Relaxed structures: Fm-3m NaI(100) on Fm-3m BaS(100)

5 cells of NaI(100) on 5 of BaS(100), with [03-1] along [01-3]; the film is strained by +0.1% and +0.1% in the plane and +0.2% along its normal. The learned potential PET-MAD placed the film on the substrate, for up to three pairs of terminations. DFT then relaxed up to 6 Å on each side of the interface, with the rest of the substrate held and the rest of the film rigid, and the same atoms of each slab alone.

The interface (30 Ba, 30 I, 30 Na and 30 S atoms), relaxed in r2SCAN+rVV10:
120
Lattice="4.517 9.034 0 -9.034 4.517 0 0 0 50.4" pbc="T T F"
Ba -2.255 2.259 7.415
S -9.032 4.519 7.421
S -4.515 4.519 7.421
S 0.002 4.519 7.421
Ba -6.772 6.776 7.415
Ba -2.255 6.776 7.415
Ba 2.262 6.776 7.415
S -4.515 9.036 7.421
S 0.002 9.036 7.421
Ba -2.255 11.293 7.415
S -2.257 2.264 10.546
S -6.774 6.781 10.546
S -2.257 6.781 10.546
S 2.26 6.781 10.546
S -2.257 11.298 10.546
Ba -9.03 4.521 10.555
Ba -4.513 4.521 10.555
Ba 0.004 4.521 10.555
Ba -4.513 9.038 10.555
Ba 0.004 9.038 10.555
S 0 0 13.763
Ba -2.259 2.259 13.763
S -4.517 4.517 13.763
S 0 4.517 13.763
Ba -6.775 6.776 13.763
Ba -2.259 6.776 13.763
Ba 2.259 6.776 13.763
S -4.517 9.034 13.763
S 0 9.034 13.763
Ba -2.258 11.293 13.763
Ba 0 0 16.957
S -2.259 2.259 16.957
Ba -4.517 4.517 16.957
Ba 0 4.517 16.957
S -6.775 6.776 16.957
S -2.259 6.776 16.957
S 2.259 6.776 16.957
Ba -4.517 9.034 16.957
Ba 0 9.034 16.957
S -2.258 11.293 16.957
S 0.003 9.032 20.122
Ba -2.264 2.255 20.155
S -9.016 4.528 20.179
S -4.526 4.531 20.178
S 0.015 4.5 20.179
Ba -6.772 6.774 20.181
Ba -2.248 6.776 20.155
Ba 2.259 6.782 20.156
S -4.53 9.021 20.178
Ba -2.254 11.283 20.155
S -2.291 2.261 23.26
Ba -4.492 4.521 23.323
Ba -0.016 4.507 23.322
S -2.217 6.769 23.259
S 2.267 6.81 23.26
Ba 0.004 9.031 23.294
Ba -4.52 9.052 23.322
S -2.258 11.253 23.259
Ba -4.506 13.529 23.323
S -6.77 6.772 23.449
Na -6.758 6.762 26.294
I -0.817 2.735 26.923
I -7.248 3.664 26.925
I -3.66 6.263 26.924
I -6.259 9.855 26.924
I 0.022 9.017 26.952
Na -3.961 3.099 27.14
Na -0.514 5.902 27.146
Na 3.138 8.481 27.145
Na -3.093 9.551 27.142
Na -0.824 2.686 30.154
I -4.024 3.125 30.214
Na -7.2 3.655 30.154
I -0.452 5.873 30.215
Na -3.653 6.311 30.154
I -6.756 6.758 30.192
I 3.163 8.544 30.215
Na 0.02 9.016 30.234
I -3.123 9.488 30.214
Na -6.309 9.86 30.155
I -0.887 2.695 33.399
Na -4.049 3.146 33.399
Na -0.436 5.857 33.399
I -3.598 6.308 33.399
Na -6.76 6.76 33.399
Na 3.178 8.567 33.399
I 0.016 9.018 33.399
Na -3.146 9.47 33.399
I -6.308 9.922 33.399
I -2.694 12.632 33.399
Na -0.887 2.695 36.596
I -4.049 3.146 36.596
I -0.436 5.857 36.596
Na -3.598 6.308 36.596
I -6.76 6.76 36.596
I 3.178 8.567 36.596
Na 0.016 9.018 36.596
I -3.146 9.47 36.596
Na -6.308 9.922 36.596
Na -2.694 12.632 36.596
I -0.881 2.696 39.753
Na -4.034 3.153 39.818
Na -0.421 5.863 39.818
I -3.592 6.309 39.753
Na -6.744 6.766 39.818
Na 3.193 8.573 39.818
I 0.022 9.02 39.753
Na -3.131 9.477 39.818
I -6.302 9.923 39.753
I -2.688 12.633 39.753
Na -0.876 2.699 42.853
Na -7.2 3.602 42.853
Na -3.587 6.312 42.853
Na 0.027 9.022 42.853
Na -6.297 9.926 42.853
I -4.038 3.148 43.029
I -0.425 5.858 43.029
I -6.749 6.761 43.029
I 3.189 8.568 43.029
I -3.135 9.471 43.029

The strained slab of Fm-3m NaI(100) alone (30 I and 30 Na atoms), relaxed in r2SCAN+rVV10:
60
Lattice="4.517 9.034 0 -9.034 4.517 0 0 0 30.24" pbc="T T F"
I -0.888 2.696 7.095
I -3.598 6.315 7.095
I 0.016 9.023 7.095
I -6.311 9.926 7.095
I -2.692 12.636 7.095
Na -4.042 3.15 7.267
Na -0.444 5.866 7.267
Na -6.761 6.766 7.257
Na 3.175 8.564 7.267
Na -3.144 9.484 7.268
Na -0.887 2.7 10.29
Na -7.215 3.607 10.29
Na -3.605 6.312 10.291
Na 0.013 9.023 10.298
Na -6.311 9.922 10.291
I -4.056 3.151 10.362
I -0.438 5.86 10.362
I -6.764 6.764 10.363
I 3.173 8.573 10.362
I -3.151 9.472 10.362
I -0.897 2.698 13.516
Na -4.059 3.15 13.516
Na -0.446 5.86 13.516
I -3.607 6.312 13.516
Na -6.769 6.763 13.516
Na 3.168 8.57 13.516
I 0.006 9.022 13.516
Na -3.156 9.474 13.516
I -6.318 9.925 13.516
I -2.704 12.636 13.516
Na -0.897 2.698 16.713
I -4.059 3.15 16.713
I -0.446 5.86 16.713
Na -3.607 6.312 16.713
I -6.769 6.763 16.713
I 3.168 8.57 16.713
Na 0.006 9.022 16.713
I -3.156 9.474 16.713
Na -6.318 9.925 16.713
Na -2.704 12.636 16.713
I -0.891 2.699 19.87
Na -4.044 3.156 19.935
Na -0.431 5.866 19.935
I -3.602 6.313 19.87
Na -6.754 6.77 19.935
Na 3.183 8.577 19.935
I 0.012 9.023 19.87
Na -3.141 9.48 19.935
I -6.312 9.926 19.87
I -2.698 12.637 19.87
Na -0.886 2.702 22.97
Na -7.21 3.605 22.97
Na -3.596 6.316 22.97
Na 0.017 9.026 22.97
Na -6.307 9.929 22.97
I -4.048 3.151 23.145
I -0.435 5.861 23.145
I -6.758 6.765 23.145
I 3.179 8.571 23.145
I -3.145 9.475 23.145
